Relaxed surfaces of Ta2Se (P4/nmm)

Miller indices refer to the conventional cell with roughly a = 3.4 Å, c = 9.8 Å. A slab's termination, or an adsorbate's site, needn't be the most stable one. Unless it was free, the lattice is the bulk crystal's, which may come from another functional.

A (001) slab with N added as an adsorbate (1 N, 8 Se and 16 Ta atoms), relaxed in RPBE with the first 12 atoms held:
25
Lattice="6.7451 0 0 0 6.7451 0 0 0 22.1611" pbc="T T F"
Se 0.843 0.843 6.129
Se 4.216 0.843 6.129
Se 0.843 4.216 6.129
Se 4.216 4.216 6.129
Ta 2.529 2.529 7.404
Ta 5.902 2.529 7.404
Ta 2.529 5.902 7.404
Ta 5.902 5.902 7.404
Ta 0.843 0.843 9.049
Ta 4.216 0.843 9.049
Ta 0.843 4.216 9.049
Ta 4.216 4.216 9.049
Ta 2.546 5.902 10.414
Ta 2.555 2.529 10.663
Ta 5.878 2.529 10.669
Ta 5.875 5.902 10.658
Ta 0.981 0.747 12.261
Ta 0.981 4.312 12.261
Ta 4.053 0.616 12.527
Ta 4.053 4.443 12.527
N 2.391 5.902 12.529
Se 5.866 2.529 13.428
Se 6.129 5.902 13.548
Se 2.491 2.529 13.602
Se 3.913 5.902 14.962

A (001) slab (8 Se and 16 Ta atoms), relaxed in RPBE with the first 12 atoms held:
24
Lattice="6.7451 0 0 0 6.7451 0 0 0 22.1611" pbc="T T F"
Se 0.843 0.843 6.129
Se 4.216 0.843 6.129
Se 0.843 4.216 6.129
Se 4.216 4.216 6.129
Ta 2.529 2.529 7.404
Ta 5.902 2.529 7.404
Ta 2.529 5.902 7.404
Ta 5.902 5.902 7.404
Ta 0.843 0.843 9.049
Ta 4.216 0.843 9.049
Ta 0.843 4.216 9.049
Ta 4.216 4.216 9.049
Ta 2.529 2.529 10.607
Ta 5.902 2.529 10.608
Ta 2.53 5.902 10.607
Ta 5.902 5.902 10.608
Ta 0.843 0.843 12.248
Ta 4.215 0.843 12.249
Ta 0.843 4.216 12.248
Ta 4.215 4.216 12.249
Se 2.529 2.529 13.527
Se 5.903 2.529 13.527
Se 2.529 5.902 13.528
Se 5.902 5.902 13.527
